Relaxed point defects in AlN (P63mc)

Each is one defect in a periodic cell, named by the atoms that it adds and removes. Nearby atoms may have rearranged, and its site needn't be the most stable one. Unless it was free, the lattice is the bulk crystal's, which may come from another functional.

One interstitial Ne atom (Al36N36Ne), relaxed in r2SCAN with the lattice free:
73
Lattice="4.6803 8.1064 0 4.6803 -8.1064 0 0 0 -9.9926" pbc="T T T"
Al 3.131 -3.601 -9.974
Al 6.252 -3.601 -9.974
Al 4.692 -0.898 -9.974
Al 3.136 1.806 -9.983
Al 6.247 1.806 -9.983
Al 4.692 4.501 -9.983
Ne 0.011 0.002 -9.209
N 3.135 -3.599 -8.069
N 6.248 -3.599 -8.069
N 4.692 -0.902 -8.069
N 3.137 1.807 -8.072
N 6.246 1.807 -8.072
N 4.692 4.499 -8.072
N 4.692 -6.241 -8.035
N 1.625 -0.93 -8.035
N 7.758 -0.93 -8.035
Al 4.692 -4.479 -7.454
Al 3.151 -1.81 -7.454
Al 6.232 -1.81 -7.454
Al 4.692 0.9 -7.483
Al 3.129 3.606 -7.483
Al 6.254 3.606 -7.483
Al 1.595 0.916 -7.45
Al 7.788 0.916 -7.45
Al 4.692 6.28 -7.45
N 4.692 -4.492 -5.553
N 3.14 -1.804 -5.553
N 6.244 -1.804 -5.553
N 1.575 0.905 -5.557
N 4.692 0.901 -5.578
N 7.808 0.905 -5.557
N 3.13 3.606 -5.578
N 6.253 3.606 -5.578
N 4.692 6.303 -5.557
Al 4.692 -6.298 -4.979
Al 3.128 -3.602 -4.974
Al 6.255 -3.602 -4.974
Al 1.576 -0.901 -4.979
Al 4.692 -0.895 -4.974
Al 7.807 -0.901 -4.979
Al 3.139 1.808 -4.981
Al 6.244 1.808 -4.981
Al 4.692 4.498 -4.981
N 4.692 -6.3 -3.075
N 3.127 -3.603 -3.076
N 6.257 -3.603 -3.076
N 1.574 -0.9 -3.075
N 4.692 -0.893 -3.076
N 7.809 -0.9 -3.075
N 3.14 1.808 -3.084
N 6.243 1.808 -3.084
N 4.692 4.496 -3.084
Al 4.692 -4.495 -2.502
Al 3.137 -1.803 -2.502
Al 6.246 -1.803 -2.502
Al 1.581 0.908 -2.496
Al 4.692 0.906 -2.483
Al 7.802 0.908 -2.496
Al 3.134 3.604 -2.483
Al 6.249 3.604 -2.483
Al 4.692 6.296 -2.496
N 4.692 -4.466 -0.598
N 3.162 -1.817 -0.598
N 6.221 -1.817 -0.598
N 1.603 0.921 -0.609
N 4.692 0.901 -0.575
N 7.78 0.921 -0.609
N 3.129 3.606 -0.575
N 6.254 3.606 -0.575
N 4.692 6.27 -0.609
Al 4.692 -6.222 -0.025
Al 1.641 -0.939 -0.025
Al 7.742 -0.939 -0.025
